Relaxed structures: Fm-3m NbN(100) on Fm-3m VN(100)

4 cells of NbN(100) on 5 of VN(100), with [01-1] along [01-3]; the film is strained by +4.1% and +4.1% in the plane and −1.3% along its normal. The learned potential PET-MAD placed the film on the substrate, for up to three pairs of terminations. DFT then relaxed up to 6 Å on each side of the interface, with the rest of the substrate held and the rest of the film rigid, and the same atoms of each slab alone.

The slab of Fm-3m VN(100) alone (30 N and 30 V atoms), relaxed in r2SCAN+rVV10:
60
Lattice="2.8987 5.7975 0 -5.7975 2.8987 0 0 0 24" pbc="T T F"
N -5.793 2.902 6.77
N -2.894 2.902 6.77
N 0.005 2.902 6.77
N -2.894 5.801 6.77
N 0.005 5.801 6.77
V -1.449 1.45 7.019
V -4.348 4.349 7.019
V -1.449 4.349 7.019
V 1.45 4.349 7.019
V -1.449 7.248 7.019
V -2.897 2.895 8.82
V 0.002 2.895 8.82
V -2.897 5.794 8.82
V 0.002 5.794 8.82
V -2.897 8.693 8.82
N -1.445 1.447 8.931
N -4.344 4.346 8.931
N -1.445 4.346 8.931
N 1.453 4.346 8.931
N -1.445 7.245 8.931
N 0 0 10.966
V -1.449 1.449 10.966
N -2.899 2.899 10.966
N 0 2.899 10.966
V -4.348 4.348 10.966
V -1.449 4.348 10.966
V 1.449 4.348 10.966
N -2.899 5.798 10.966
N 0 5.798 10.966
V -1.449 7.247 10.966
V -0.002 0.207 12.917
V 0.035 2.72 12.901
V -2.906 2.824 12.911
V -2.711 5.798 12.934
V -0.174 5.776 12.927
N -1.535 1.407 13.021
N -1.426 4.236 13.044
N 1.442 4.334 12.972
N -4.238 4.356 13.049
N -1.493 7.319 13.041
N 0.053 2.87 15.009
N 2.852 5.756 14.994
N -0.005 5.867 15.02
N -2.848 2.89 15.086
V 1.36 4.347 15.069
N -2.897 5.771 15.069
V -1.352 1.49 15.151
V -4.355 4.239 15.169
V -1.371 4.348 15.156
V -1.476 7.311 15.164
V -5.723 2.892 16.94
V -0.031 5.687 16.938
V -2.969 2.926 16.996
V 0.01 2.914 16.953
V -2.824 5.81 16.966
N -1.445 1.419 17.139
N 1.487 4.355 17.173
N -1.464 4.299 17.273
N -4.343 4.392 17.255
N -1.405 7.231 17.261

The strained slab of Fm-3m NbN(100) alone (24 N and 24 Nb atoms), relaxed in r2SCAN+rVV10:
48
Lattice="2.8987 5.7975 0 -5.7975 2.8987 0 0 0 24" pbc="T T F"
N 0.369 2.884 6.359
N 1.582 5.858 6.364
N -2.504 4.288 6.62
N -1.347 7.37 6.628
Nb -1.726 2.212 6.726
Nb -5.024 3.639 6.73
Nb -0.437 4.863 6.712
Nb -3.407 6.78 6.719
Nb 0.113 2.992 8.648
N -2.04 2.081 8.738
N -4.719 3.754 8.745
N -0.431 5.252 8.712
Nb 1.834 5.749 8.658
N -3.435 6.389 8.714
Nb -2.467 4.284 8.834
Nb -1.375 7.323 8.851
Nb -1.724 2.168 10.93
N 0.315 3.102 10.851
N -2.766 4.271 10.949
Nb -0.668 5.208 10.891
N 1.623 5.737 10.873
Nb -3.201 6.491 10.868
Nb -5.059 3.815 10.953
N -1.126 7.437 10.958
N -1.936 2.137 13.043
Nb 0.238 2.862 13.043
N -4.835 3.586 13.043
Nb -2.661 4.311 13.043
N -0.487 5.036 13.043
Nb 1.688 5.761 13.043
N -3.385 6.485 13.043
Nb -1.211 7.21 13.043
N 0.252 2.884 15.185
N -2.647 4.333 15.185
N 1.701 5.782 15.185
N -1.198 7.232 15.185
Nb -1.922 2.159 15.321
Nb -4.821 3.608 15.321
Nb -0.473 5.058 15.321
Nb -3.372 6.507 15.321
Nb 0.238 2.871 17.233
Nb -2.661 4.32 17.233
Nb 1.687 5.77 17.233
Nb -1.212 7.219 17.233
N -1.932 2.146 17.489
N -4.831 3.595 17.489
N -0.482 5.044 17.489
N -3.381 6.494 17.489
